Relaxed point defects in MgSbK (P4/nmm)

Each is one defect in a periodic cell, named by the atoms that it adds and removes. Nearby atoms may have rearranged, and its site needn't be the most stable one. Unless it was free, the lattice is the bulk crystal's, which may come from another functional.

One Sb vacancy (K16Mg16Sb15, charge -3, atomic moments summing to 0.6 μB), relaxed in r2SCAN:
47
Lattice="0 9.6411 -8.2456 9.6411 0 -8.2456 -9.6411 0 -8.2456" pbc="T T T"
K -1.212 8.434 -21.837
K 1.189 6.001 -19.391
Sb -1.27 3.676 -18.283
Sb -5.961 8.37 -18.286
Sb -1.197 8.446 -18.129
Sb 3.607 8.444 -18.13
Mg -1.193 5.986 -16.554
Mg -3.655 8.45 -16.553
Mg 3.577 5.993 -16.526
Mg 1.194 8.447 -16.465
Mg 6.057 8.474 -16.526
Mg -0.947 1.272 -16.3
Mg 1.134 3.339 -16.296
Mg -8.369 8.712 -16.296
Sb -3.616 6.027 -14.884
Sb 1.186 6.03 -14.869
Sb 6.025 6.027 -14.905
K -6.017 3.629 -13.612
K -1.229 3.638 -13.563
K 3.615 3.618 -13.588
K -6.006 8.415 -13.561
K -1.221 8.422 -13.611
K 3.622 8.426 -13.638
K 1.203 1.205 -11.215
K 6.025 6.023 -11.241
K -3.64 1.19 -11.147
K 6.047 1.219 -11.146
K -3.616 6.025 -11.126
K 1.219 6.048 -11.145
Sb -6.03 3.614 -9.924
Sb -1.199 3.607 -9.883
Sb 3.602 3.604 -9.884
Sb -1.204 8.438 -9.923
Mg -3.651 3.578 -8.28
Mg 6.06 3.601 -8.307
Mg -1.171 6.059 -8.281
Mg 3.599 6.064 -8.307
Mg -1.196 1.195 -8.218
Mg 3.602 1.215 -8.219
Mg 1.213 3.605 -8.219
Mg -6.289 1.137 -8.055
Sb -3.611 1.19 -6.62
Sb 1.203 1.205 -6.572
Sb 6.014 1.221 -6.619
Sb 1.217 6.022 -6.622
K -1.217 3.627 -5.39
K 1.205 1.202 -2.827

One Sb vacancy (K16Mg16Sb15, charge -1, atomic moments summing to 0.6 μB), relaxed in r2SCAN:
47
Lattice="0 9.6411 -8.2456 9.6411 0 -8.2456 -9.6411 0 -8.2456" pbc="T T T"
K -1.222 8.422 -21.856
K 1.204 5.992 -19.378
Sb -1.199 3.607 -18.173
Sb -6.034 8.443 -18.174
Sb -1.193 8.45 -18.167
Sb 3.596 8.453 -18.143
Mg -1.183 6.006 -16.532
Mg 3.582 6.003 -16.521
Mg 1.193 8.438 -16.466
Mg -3.636 8.46 -16.532
Mg 6.043 8.46 -16.529
Mg -1.046 1.198 -16.406
Mg 1.193 3.438 -16.357
Mg -8.446 8.601 -16.404
Sb -3.615 6.029 -14.891
Sb 6.024 6.026 -14.901
Sb 1.198 6.027 -14.848
K -6.013 3.633 -13.6
K -1.249 3.66 -13.594
K 3.648 3.65 -13.593
K -5.985 8.395 -13.596
K -1.221 8.423 -13.609
K 3.619 8.434 -13.608
K 6.026 6.026 -11.195
K -3.648 1.205 -11.134
K 1.214 1.216 -11.093
K 6.047 1.205 -11.144
K -3.632 6.011 -11.141
K 1.204 6.049 -11.143
Sb -1.223 8.419 -9.955
Sb -6.036 3.606 -9.915
Sb -1.19 3.596 -9.897
Sb 3.606 3.608 -9.907
Mg -3.638 3.584 -8.274
Mg 6.049 3.596 -8.282
Mg -1.183 6.045 -8.284
Mg 3.594 6.051 -8.283
Mg -1.206 1.195 -8.219
Mg 3.618 1.215 -8.218
Mg 1.214 3.621 -8.219
Mg -6.2 1.193 -8.115
Sb -3.616 1.201 -6.602
Sb 1.206 1.209 -6.59
Sb 6.038 1.206 -6.605
Sb 1.204 6.041 -6.608
K -1.21 3.623 -5.362
K 1.2 1.202 -2.91

One Sb vacancy (K16Mg16Sb15, charge -2, atomic moments summing to 0.9 μB), relaxed in r2SCAN:
47
Lattice="0 9.6411 -8.2456 9.6411 0 -8.2456 -9.6411 0 -8.2456" pbc="T T T"
K -1.206 8.438 -21.818
K 1.198 6.011 -19.389
Sb -1.225 3.632 -18.2
Sb -6.008 8.415 -18.203
Sb -1.207 8.435 -18.116
Sb 3.612 8.439 -18.12
Mg -1.186 5.993 -16.519
Mg 3.598 5.996 -16.519
Mg 1.202 8.433 -16.467
Mg -3.65 8.456 -16.52
Mg 6.054 8.451 -16.518
Mg -0.979 1.2 -16.395
Mg 1.208 3.385 -16.393
Mg -8.442 8.665 -16.395
Sb -3.616 6.027 -14.877
Sb 1.206 6.008 -14.862
Sb 6.023 6.024 -14.864
K -6.019 3.627 -13.622
K -1.188 3.598 -13.588
K 3.61 3.613 -13.574
K -1.219 8.425 -13.622
K 3.616 8.431 -13.614
K -6.048 8.457 -13.586
K 1.202 1.205 -11.152
K -3.616 6.026 -11.169
K 6.025 6.025 -11.168
K -3.63 1.199 -11.144
K 6.039 1.21 -11.145
K 1.208 6.038 -11.145
Sb -6.006 3.637 -9.964
Sb -1.228 8.414 -9.964
Sb -1.203 3.612 -9.874
Sb 3.612 3.614 -9.87
Mg -3.647 3.6 -8.273
Mg 6.056 3.596 -8.273
Mg -1.192 6.055 -8.273
Mg 3.594 6.057 -8.273
Mg -6.255 1.209 -8.151
Mg -1.211 1.204 -8.22
Mg 3.616 1.206 -8.221
Mg 1.204 3.618 -8.219
Sb -3.638 1.208 -6.617
Sb 1.204 1.205 -6.582
Sb 6.041 1.202 -6.619
Sb 1.2 6.046 -6.617
K -1.213 3.621 -5.368
K 1.203 1.204 -2.886

One Sb vacancy (K16Mg16Sb15, charge -4, atomic moments summing to 0.3 μB), relaxed in r2SCAN:
47
Lattice="0 9.6411 -8.2456 9.6411 0 -8.2456 -9.6411 0 -8.2456" pbc="T T T"
K -1.267 8.379 -21.8
K 1.188 5.99 -19.392
Sb -1.243 3.651 -18.229
Sb -5.988 8.396 -18.232
Sb 3.592 8.461 -18.152
Sb -1.197 8.448 -18.124
Mg 3.578 5.984 -16.574
Mg 6.067 8.471 -16.575
Mg -1.171 5.983 -16.549
Mg -3.661 8.472 -16.548
Mg 1.201 8.462 -16.465
Mg -0.902 1.198 -16.184
Mg 1.209 3.301 -16.176
Mg -8.445 8.752 -16.171
Sb -3.615 6.025 -14.906
Sb 6.024 6.027 -14.93
Sb 1.209 6.064 -14.871
K -6.024 3.622 -13.659
K -1.213 8.429 -13.66
K -1.237 3.646 -13.576
K 3.668 3.678 -13.554
K -5.998 8.403 -13.574
K 3.62 8.429 -13.635
K 1.202 1.204 -11.308
K -3.618 6.022 -11.197
K 6.025 6.026 -11.195
K -3.653 1.189 -11.147
K 6.06 1.221 -11.148
K 1.219 6.06 -11.146
Sb -5.984 3.658 -10.032
Sb -1.253 8.389 -10.037
Sb -1.185 3.592 -9.906
Sb 3.603 3.604 -9.88
Mg -3.66 3.58 -8.326
Mg 6.066 3.579 -8.303
Mg -1.172 6.068 -8.328
Mg 3.579 6.068 -8.303
Mg -1.181 1.202 -8.217
Mg 3.588 1.208 -8.219
Mg 1.206 3.589 -8.219
Mg -6.336 1.21 -7.931
Sb -3.58 1.212 -6.624
Sb 1.204 1.205 -6.56
Sb 5.985 1.198 -6.625
Sb 1.196 5.988 -6.625
K -1.214 3.625 -5.389
K 1.205 1.203 -2.772

One interstitial Sb atom (K16Mg16Sb17, charge +1), loosely relaxed in r2SCAN:
49
Lattice="0 9.6411 -8.2456 9.6411 0 -8.2456 -9.6411 0 -8.2456" pbc="T T T"
K -1.225 8.418 -21.855
K 1.224 6.028 -19.451
Sb -1.277 3.591 -18.251
Sb -6 8.428 -18.183
Sb -1.181 8.417 -18.18
Sb 3.649 8.399 -18.188
Mg 1.199 3.587 -16.729
Mg 1.248 8.536 -16.682
Mg -1.312 5.982 -16.58
Mg 3.628 5.952 -16.502
Mg -3.612 8.418 -16.513
Mg 6.03 8.416 -16.508
Sb 1.099 1.154 -14.985
Sb 1.102 6.05 -15.005
Sb -3.638 6.023 -14.868
Sb 6.051 6.057 -14.888
Sb 1.914 3.608 -13.736
K -6.043 3.598 -13.632
K -6.031 8.424 -13.609
K -1.224 8.413 -13.609
K 3.608 8.4 -13.62
K -1.476 3.598 -13.52
K 5.039 3.591 -12.907
K -3.627 1.187 -11.171
K 1.191 1.289 -11.232
K 1.186 5.916 -11.229
K -3.621 6.002 -11.162
K 6.064 0.996 -11.123
K 6.054 6.195 -11.13
Sb -6.015 3.59 -9.964
Sb -1.235 3.598 -9.867
Sb -1.177 8.421 -9.915
Sb 3.605 3.604 -9.837
Mg 1.252 8.302 -8.415
Mg -1.204 1.181 -8.281
Mg 3.626 1.175 -8.275
Mg 8.332 1.212 -8.322
Mg 1.197 3.598 -8.277
Mg 5.991 3.596 -8.259
Mg -1.204 6.01 -8.268
Mg 3.624 6.02 -8.269
Mg -6.011 1.241 -8.244
Mg -3.633 3.594 -8.242
Sb -3.588 1.13 -6.64
Sb 1.212 1.14 -6.636
Sb 5.999 1.173 -6.626
Sb 1.209 6.046 -6.627
K -1.053 3.591 -5.414
K 1.229 1.15 -2.966

One interstitial Sb atom (K16Mg16Sb17, charge +3), relaxed in r2SCAN:
49
Lattice="0 9.6411 -8.2456 9.6411 0 -8.2456 -9.6411 0 -8.2456" pbc="T T T"
K -1.261 8.336 -21.708
K 1.186 6.044 -19.349
Sb -6.02 8.389 -18.068
Sb -1.198 8.388 -18.087
Sb 3.617 8.439 -18.087
Sb -1.284 3.539 -17.975
Mg 1.253 3.822 -16.397
Mg -6.008 6 -16.443
Mg 3.621 6.046 -16.449
Mg -3.589 8.431 -16.411
Mg 1.205 8.436 -16.444
Mg -3.77 3.595 -16.306
Mg -1.184 6.115 -16.313
Mg 5.869 8.465 -16.315
Mg -1.643 1.209 -16.087
Sb 1.101 1.203 -15.042
Sb -3.594 6.041 -14.774
Sb 6.047 6.009 -14.82
Sb 1.201 6.056 -14.733
K 3.639 3.617 -13.534
K -1.265 3.717 -13.452
K -6.016 3.932 -13.516
K 3.629 8.115 -13.53
K -5.986 8.422 -13.523
K -1.158 8.546 -13.432
K 1.184 1.2 -11.057
K 5.947 1.208 -11.145
K -3.615 6.048 -11.056
K 1.193 6.007 -11.092
K 6.026 5.996 -11.111
K -3.42 1.194 -11.006
Sb -6.041 3.647 -9.819
Sb 3.614 3.606 -9.846
Sb -1.205 3.662 -9.843
Sb -9.097 1.208 -9.74
Sb -1.282 8.526 -9.724
Mg -5.934 1.197 -8.265
Mg -1.225 1.204 -8.192
Mg 3.527 1.205 -8.192
Mg -3.596 3.609 -8.18
Mg 1.205 3.609 -8.201
Mg -1.175 5.938 -8.084
Mg 1.271 8.237 -8.149
Sb -3.636 1.202 -6.55
Sb 1.136 1.204 -6.619
Sb 1.21 5.995 -6.493
Sb 5.758 1.211 -6.3
K -1.161 3.508 -5.203
K 2.891 1.197 -3.816

One interstitial Sb atom (K16Mg16Sb17, charge -1), loosely relaxed in r2SCAN:
49
Lattice="0 9.6411 -8.2456 9.6411 0 -8.2456 -9.6411 0 -8.2456" pbc="T T T"
K -1.014 8.476 -21.801
Sb 3.834 8.765 -19.958
K 1.434 6.3 -19.465
Sb -1.172 3.691 -18.208
Sb -6.036 8.468 -18.237
Sb -1.135 8.473 -18.171
Sb 3.561 8.419 -17.299
Mg -3.538 8.47 -16.651
Mg -1.22 1.293 -16.538
Mg -3.573 3.643 -16.534
Mg 1.175 3.685 -16.538
Mg -1.177 6.04 -16.538
Mg 3.61 5.86 -16.217
Mg 1.002 8.48 -16.218
Mg 6.145 8.481 -16.246
Sb 1.18 1.262 -15.007
Sb -3.598 6.046 -15.002
Sb 1.123 5.987 -14.707
Sb 6.1 5.965 -14.728
K -6.064 8.433 -14.568
K -1.215 3.659 -13.572
K -6.032 3.846 -13.559
K 3.608 8.469 -13.605
K 3.605 3.328 -13.48
K -1.515 8.473 -13.495
K 6.169 1.384 -11.252
K 1.239 1.193 -11.173
K -3.609 1.258 -11.162
K 1.184 6.044 -11.158
K 6.038 6.041 -11.165
K -3.72 6.161 -11.17
Sb -1.215 3.661 -10.003
Sb 3.617 3.564 -9.889
Sb -6.035 3.731 -9.928
Sb -1.303 8.485 -9.898
Mg -6.037 1.325 -8.406
Mg 3.614 5.965 -8.401
Mg 1.102 8.48 -8.405
Mg -1.205 1.289 -8.309
Mg 1.155 3.633 -8.3
Mg -3.582 3.666 -8.309
Mg -1.239 6.026 -8.303
Mg 3.609 1.364 -8
Sb -3.611 1.256 -6.78
Sb 1.175 6.047 -6.763
Sb 1.097 1.332 -6.482
Sb 6.102 1.323 -6.491
K -1.168 3.7 -5.326
K 1.183 1.265 -2.923

One interstitial Sb atom (K16Mg16Sb17, charge +2, atomic moments summing to 0.4 μB), loosely relaxed in r2SCAN:
49
Lattice="0 9.6411 -8.2456 9.6411 0 -8.2456 -9.6411 0 -8.2456" pbc="T T T"
K -1.227 8.405 -21.848
K 1.22 6.049 -19.481
Sb -1.319 3.598 -18.291
Sb -1.183 8.418 -18.164
Sb -6.022 8.447 -18.146
Sb 3.621 8.377 -18.136
Mg 1.141 3.596 -16.826
Mg 1.22 8.567 -16.658
Mg -1.331 5.969 -16.612
Mg 3.672 5.93 -16.51
Mg -3.606 8.429 -16.493
Mg 6.033 8.403 -16.483
Sb 1.086 1.207 -15.002
Sb 1.095 5.988 -14.986
Sb -3.622 6.02 -14.871
Sb 6.054 6.037 -14.874
Sb 2 3.591 -13.815
K -6.039 3.598 -13.624
K -6.026 8.421 -13.613
K -1.231 8.429 -13.6
K 3.616 8.415 -13.615
K -1.493 3.596 -13.521
K 5.122 3.593 -12.835
K -3.617 1.186 -11.181
K 1.213 1.253 -11.197
K 1.208 5.939 -11.199
K -3.617 6.005 -11.171
K 6.029 0.952 -11.117
K 6.034 6.236 -11.121
Sb -6.022 3.598 -9.969
Sb -1.219 3.601 -9.896
Sb -1.187 8.419 -9.903
Sb 3.589 3.597 -9.837
Mg 8.302 1.228 -8.364
Mg 1.225 8.268 -8.408
Mg -1.202 1.194 -8.279
Mg 3.621 1.176 -8.252
Mg -5.97 1.26 -8.273
Mg -3.616 3.594 -8.251
Mg 1.192 3.597 -8.273
Mg 5.982 3.597 -8.266
Mg -1.204 5.999 -8.269
Mg 3.621 6.018 -8.253
Sb -3.588 1.149 -6.631
Sb 1.211 1.148 -6.621
Sb 6.016 1.173 -6.628
Sb 1.211 6.042 -6.622
K -1.041 3.593 -5.419
K 1.22 1.138 -2.989

Sb in place of one K atom (K15Mg16Sb17, charge -2), loosely relaxed in r2SCAN:
48
Lattice="0 9.6411 -8.2456 9.6411 0 -8.2456 -9.6411 0 -8.2456" pbc="T T T"
K -0.967 8.733 -21.579
K 1.199 6 -19.406
Sb -1.17 3.577 -18.154
Sb -5.962 8.371 -18.205
Sb -1.265 8.217 -18.057
Sb 3.639 8.41 -18.142
Mg 1.203 8.463 -16.587
Mg 1.246 3.588 -16.545
Mg -5.941 6.01 -16.459
Mg 3.634 6.004 -16.489
Mg -3.602 8.349 -16.459
Mg 6.044 8.416 -16.489
Mg -3.526 3.62 -16.424
Mg -1.212 5.935 -16.425
Sb 1.255 1.153 -15.033
Sb 1.247 5.995 -14.86
Sb 6.038 6.013 -14.815
Sb -3.594 6.003 -14.719
K -6.026 3.56 -13.652
K -1.153 8.434 -13.651
K -1.14 3.549 -13.601
K 3.624 8.425 -13.619
K -6.108 8.52 -13.53
K 3.316 3.377 -13.333
K -3.444 1.23 -11.155
K 6.048 1.21 -11.161
K 1.178 5.853 -11.156
K 6.08 5.967 -11.203
K -3.693 6.102 -11.175
Sb 0.333 2.072 -10.966
Sb -6.019 3.606 -9.952
Sb -1.199 8.428 -9.95
Sb 3.832 3.673 -9.81
Sb -1.494 3.903 -9.784
Mg -1.038 1.164 -8.491
Mg 1.244 3.447 -8.491
Mg -5.985 1.149 -8.334
Mg 3.587 1.205 -8.341
Mg 8.462 1.162 -8.299
Mg 1.259 8.393 -8.334
Mg -3.751 3.557 -8.134
Mg -1.149 6.159 -8.135
Sb -3.597 1.139 -6.628
Sb 1.216 1.193 -6.602
Sb 6.055 1.16 -6.614
Sb 1.267 6.004 -6.627
K -1.17 3.579 -5.462
K 1.231 1.179 -2.897

Sb in place of one K atom (K15Mg16Sb17, charge -4), relaxed in r2SCAN:
48
Lattice="0 9.6411 -8.2456 9.6411 0 -8.2456 -9.6411 0 -8.2456" pbc="T T T"
K -0.89 8.746 -21.513
K 1.214 6.047 -19.395
Sb -1.223 3.629 -18.185
Sb -6.005 8.415 -18.187
Sb -1.432 8.204 -18.014
Sb 3.852 8.194 -18.02
Mg 1.204 8.714 -17.028
Mg 1.209 3.634 -16.565
Mg -1.246 5.942 -16.35
Mg -3.537 3.642 -16.345
Mg 3.674 5.938 -16.347
Mg -5.986 6.103 -16.349
Mg -3.693 8.398 -16.349
Mg 6.109 8.384 -16.343
Sb 1.209 1.204 -15.154
Sb 1.21 5.958 -14.835
Sb -3.615 6.024 -14.634
Sb 6.026 6.024 -14.6
K -6.096 3.536 -13.775
K -1.135 8.509 -13.775
K 3.546 8.513 -13.76
K -0.863 3.274 -13.263
K 3.31 3.303 -13.271
K -6.358 8.773 -13.266
K -3.612 6.024 -11.195
K 1.199 5.999 -11.151
K -3.586 1.21 -11.144
K 6 1.194 -11.143
K 6.025 6.021 -11.119
Sb 1.194 1.198 -11.049
Sb -6.005 3.628 -9.949
Sb -1.222 8.416 -9.946
Sb 3.845 3.843 -9.767
Sb -1.438 3.852 -9.776
Mg -0.884 1.205 -8.811
Mg 3.269 1.201 -8.844
Mg 1.202 3.336 -8.776
Mg -6.003 1.206 -8.317
Mg 8.418 1.199 -8.312
Mg 1.206 8.413 -8.318
Mg -3.695 3.667 -8.101
Mg -1.263 6.108 -8.101
Sb 1.204 1.203 -6.689
Sb -3.687 1.208 -6.583
Sb 6.11 1.196 -6.572
Sb 1.2 6.088 -6.586
K -1.135 3.539 -5.507
K 1.207 1.201 -2.857

Sb in place of one K atom (K15Mg16Sb17, charge -1, atomic moments summing to 0.4 μB), loosely relaxed in r2SCAN:
48
Lattice="0 9.6411 -8.2456 9.6411 0 -8.2456 -9.6411 0 -8.2456" pbc="T T T"
K -1.015 8.641 -21.691
K 1.214 6.026 -19.404
Sb -1.195 3.604 -18.18
Sb -5.975 8.383 -18.212
Sb -1.244 8.332 -18.104
Sb 3.635 8.417 -18.139
Mg 1.235 3.599 -16.557
Mg 1.207 8.492 -16.57
Mg -3.557 3.611 -16.457
Mg -5.972 6.022 -16.484
Mg -1.203 5.966 -16.458
Mg 3.635 6.01 -16.496
Mg -3.614 8.38 -16.485
Mg 6.04 8.414 -16.495
Sb 1.244 1.164 -15.046
Sb 1.23 6 -14.873
Sb -3.596 6.006 -14.793
Sb 6.053 5.996 -14.829
K -1.072 3.482 -13.558
K -6.003 3.578 -13.626
K -1.171 8.411 -13.627
K 3.627 8.422 -13.628
K -6.118 8.527 -13.536
K 3.407 3.423 -13.446
K -3.529 1.197 -11.181
K 6.021 1.193 -11.16
K 1.21 5.935 -11.182
K 6.057 5.992 -11.189
K -3.674 6.081 -11.213
Sb 0.529 1.893 -10.796
Sb -5.99 3.614 -9.949
Sb 3.717 3.651 -9.857
Sb -1.389 3.799 -9.874
Sb -1.205 8.398 -9.949
Mg -5.994 1.161 -8.342
Mg -1.09 1.173 -8.312
Mg 3.557 1.201 -8.323
Mg 8.45 1.173 -8.312
Mg 1.236 3.5 -8.307
Mg 1.247 8.403 -8.342
Mg -3.706 3.562 -8.154
Mg -1.156 6.114 -8.155
Sb -3.603 1.155 -6.623
Sb 6.049 1.178 -6.628
Sb 1.251 6.011 -6.623
Sb 1.217 1.189 -6.522
K -1.186 3.594 -5.365
K 1.223 1.184 -2.884

Sb in place of one K atom (K15Mg16Sb17, charge -3, atomic moments summing to 0.4 μB), relaxed in r2SCAN:
48
Lattice="0 9.6411 -8.2456 9.6411 0 -8.2456 -9.6411 0 -8.2456" pbc="T T T"
K -0.961 8.717 -21.611
K 1.207 6.03 -19.412
Sb -1.252 3.625 -18.201
Sb -5.976 8.422 -18.199
Sb -1.3 8.221 -18.014
Sb 3.698 8.224 -18.024
Mg 1.207 3.613 -16.619
Mg 1.205 8.329 -16.528
Mg -3.6 3.602 -16.373
Mg -1.263 5.915 -16.372
Mg 3.673 5.913 -16.377
Mg -5.968 6.132 -16.371
Mg -3.628 8.445 -16.373
Mg 6.036 8.444 -16.379
Sb 1.205 1.203 -15.19
Sb 1.207 5.937 -14.807
Sb -3.615 6.023 -14.676
Sb 6.026 6.024 -14.684
K -6.012 3.515 -13.696
K -1.22 8.534 -13.697
K 3.63 8.531 -13.692
K -0.951 3.322 -13.375
K 3.37 3.331 -13.366
K -6.275 8.722 -13.379
Sb 1.214 1.195 -11.275
K -3.615 6.023 -11.16
K 1.207 6.015 -11.169
K -3.475 1.204 -11.096
K 5.885 1.2 -11.095
K 6.027 6.023 -11.141
Sb -5.974 3.624 -9.963
Sb -1.256 8.423 -9.962
Sb -1.286 3.82 -9.779
Sb 3.711 3.827 -9.765
Mg -0.513 1.197 -8.98
Mg 2.931 1.208 -8.972
Mg 1.204 8.434 -8.373
Mg -5.991 1.205 -8.323
Mg 8.401 1.201 -8.323
Mg 1.207 3.717 -8.281
Mg -3.625 3.602 -8.134
Mg -1.263 6.132 -8.132
Sb -3.727 1.207 -6.55
Sb 1.204 1.203 -6.62
Sb 1.202 6.109 -6.564
Sb 6.138 1.198 -6.549
K -1.221 3.516 -5.445
K 1.204 1.202 -2.871

K in place of one Sb atom (K17Mg16Sb15, charge +2), relaxed in r2SCAN:
48
Lattice="0 9.6411 -8.2456 9.6411 0 -8.2456 -9.6411 0 -8.2456" pbc="T T T"
K -1.413 8.222 -21.767
K 1.207 6.073 -19.458
Sb -1.216 3.623 -18.249
Sb -6.014 8.421 -18.25
Sb -1.202 8.435 -18.124
Sb 3.616 8.43 -18.104
Mg 1.206 3.65 -16.724
Mg -1.203 5.994 -16.536
Mg 3.613 5.997 -16.522
Mg -3.642 8.435 -16.536
Mg 6.052 8.439 -16.525
Mg 1.202 8.361 -16.446
Sb 1.204 5.871 -14.857
Sb -3.615 6.023 -14.916
Sb 6.029 6.027 -14.912
K 1.223 1.243 -13.88
K -6.017 3.623 -13.618
K -1.216 8.421 -13.618
K 3.62 8.429 -13.623
K -1.439 3.841 -13.503
K 3.844 3.838 -13.508
K -5.805 8.21 -13.506
K -3.565 1.2 -11.21
K 5.979 1.197 -11.209
K 1.204 5.977 -11.206
K 6.03 6.027 -11.151
K -3.615 6.024 -11.122
K 1.205 1.198 -10.582
Sb -6.012 3.624 -9.997
Sb -1.214 8.422 -9.993
Sb -1.206 3.612 -9.864
Sb 3.612 3.609 -9.879
Mg -5.988 1.201 -8.475
Mg 8.405 1.202 -8.467
Mg 1.207 8.407 -8.464
Mg -3.639 3.609 -8.278
Mg 6.052 3.61 -8.292
Mg -1.199 6.048 -8.281
Mg 3.612 6.049 -8.292
Mg -1.275 1.198 -8.202
Mg 3.685 1.204 -8.203
Mg 1.208 3.681 -8.205
Sb -3.761 1.201 -6.616
Sb 1.206 1.203 -6.642
Sb 6.169 1.205 -6.616
Sb 1.206 6.167 -6.619
K -1.206 3.617 -5.378
K 1.207 1.2 -3.01

K in place of one Sb atom (K17Mg16Sb15, charge -2, atomic moments summing to 0.8 μB), relaxed in r2SCAN:
48
Lattice="0 9.6411 -8.2456 9.6411 0 -8.2456 -9.6411 0 -8.2456" pbc="T T T"
K -1.458 8.181 -21.79
K 1.217 6.025 -19.426
Sb -1.27 3.691 -18.359
Sb -5.944 8.363 -18.363
Sb -1.172 8.468 -18.173
Sb 3.632 8.446 -18.12
Mg -1.177 6.002 -16.615
Mg 3.571 5.972 -16.573
Mg -3.638 8.462 -16.614
Mg 6.088 8.473 -16.564
Mg -1.025 1.283 -16.523
Mg -8.353 8.614 -16.522
Mg 1.117 3.384 -16.427
Mg 1.209 8.408 -16.448
Sb 6.008 6.004 -14.967
Sb 1.188 6.004 -14.904
Sb -3.586 6.053 -14.937
K 0.967 0.968 -13.751
K 3.627 8.413 -13.686
K -5.989 3.651 -13.644
K 3.69 3.69 -13.606
K -1.308 3.808 -13.57
K -5.833 8.331 -13.567
K -1.206 8.433 -13.646
K -3.615 1.212 -11.181
K 5.991 1.235 -11.208
K 1.239 5.987 -11.209
K 5.988 5.982 -11.249
K -3.614 6.024 -11.127
K 1.271 1.266 -10.577
Sb -6.03 3.607 -9.992
Sb -1.197 8.438 -10.022
Sb -1.19 3.625 -9.875
Sb 3.63 3.627 -9.828
Mg -3.665 3.567 -8.327
Mg 6.095 3.615 -8.323
Mg -1.165 6.082 -8.319
Mg 3.618 6.092 -8.323
Mg -6.253 1.113 -8.179
Mg -1.232 1.206 -8.201
Mg 3.692 1.223 -8.16
Mg 1.227 3.689 -8.16
Sb -3.635 1.187 -6.657
Sb 1.219 1.218 -6.614
Sb 6.115 1.217 -6.616
Sb 1.218 6.114 -6.617
K -1.226 3.626 -5.437
K 1.222 1.217 -2.932

K in place of one Sb atom (K17Mg16Sb15, charge -4), relaxed in r2SCAN:
48
Lattice="0 9.6411 -8.2456 9.6411 0 -8.2456 -9.6411 0 -8.2456" pbc="T T T"
K -1.348 8.289 -21.83
K 1.192 6.057 -19.442
Sb -1.255 3.664 -18.327
Sb -5.966 8.377 -18.329
Sb -1.204 8.435 -18.099
Sb 3.605 8.442 -18.11
Mg -1.171 5.967 -16.589
Mg 3.591 5.962 -16.597
Mg -3.67 8.469 -16.587
Mg 6.084 8.457 -16.597
Mg -0.923 1.19 -16.4
Mg 1.2 3.317 -16.396
Mg 1.203 8.39 -16.408
Mg -8.431 8.733 -16.388
Sb -3.616 6.025 -14.962
Sb 1.21 5.991 -14.896
Sb 6.028 6.023 -14.942
K 1.206 1.216 -13.69
K -6.008 3.633 -13.705
K -1.224 8.416 -13.704
K 3.633 8.417 -13.686
K -1.348 3.751 -13.591
K 3.763 3.766 -13.585
K -5.892 8.303 -13.587
K -3.577 1.185 -11.198
K 5.992 1.218 -11.198
K -3.614 6.026 -11.218
K 1.222 5.989 -11.198
K 6.029 6.023 -11.214
K 1.207 1.2 -10.562
Sb -5.956 3.677 -10.124
Sb -1.268 8.37 -10.122
Sb -1.188 3.602 -9.866
Sb 3.616 3.612 -9.856
Mg -3.669 3.589 -8.352
Mg 6.082 3.579 -8.344
Mg -1.176 6.082 -8.35
Mg 3.583 6.08 -8.343
Mg -6.309 1.216 -8.156
Mg -1.247 1.201 -8.163
Mg 3.658 1.204 -8.166
Mg 1.211 3.657 -8.162
Sb -3.648 1.211 -6.65
Sb 6.056 1.197 -6.653
Sb 1.206 1.204 -6.594
Sb 1.202 6.058 -6.649
K -1.219 3.632 -5.431
K 1.209 1.199 -2.912

K in place of one Sb atom (K17Mg16Sb15, charge +3, atomic moments summing to 0.3 μB), relaxed in r2SCAN:
48
Lattice="0 9.6411 -8.2456 9.6411 0 -8.2456 -9.6411 0 -8.2456" pbc="T T T"
K -1.458 8.131 -21.681
K 1.235 6.12 -19.47
Sb -1.207 3.634 -18.215
Sb -6.005 8.429 -18.214
Sb -1.187 8.435 -18.113
Sb 3.631 8.434 -18.082
Mg 1.226 3.817 -16.788
Mg -3.601 3.645 -16.483
Mg -6.011 6.037 -16.498
Mg -1.221 6.028 -16.494
Mg 3.631 6.01 -16.491
Mg -3.612 8.433 -16.509
Mg 6.041 8.403 -16.477
Mg 1.212 8.383 -16.444
Sb -3.625 6.049 -14.872
Sb 6.019 5.999 -14.873
Sb 1.197 5.875 -14.836
K 0.763 1.24 -14.115
K -6.024 3.62 -13.585
K -1.198 8.449 -13.591
K 3.616 8.428 -13.588
K 3.803 3.776 -13.515
K -5.843 8.271 -13.515
K -1.476 3.928 -13.418
K 5.903 1.195 -11.26
K -3.541 1.204 -11.194
K 1.23 5.931 -11.219
K -3.636 6.04 -11.106
K 6.009 6.009 -11.125
K 1.245 1.201 -10.666
Sb -6.003 3.616 -9.963
Sb -1.205 8.406 -9.963
Sb -1.188 3.61 -9.86
Sb 3.629 3.612 -9.848
Mg 8.171 1.199 -8.622
Mg -5.883 1.202 -8.468
Mg 1.225 8.241 -8.527
Mg -3.61 3.611 -8.257
Mg -1.233 1.199 -8.209
Mg 3.69 1.205 -8.187
Mg 1.217 3.66 -8.199
Mg -1.217 6.014 -8.244
Sb -3.716 1.201 -6.607
Sb 1.223 1.201 -6.619
Sb 6.222 1.205 -6.577
Sb 1.199 6.162 -6.592
K -1.198 3.598 -5.352
K 1.221 1.201 -2.995
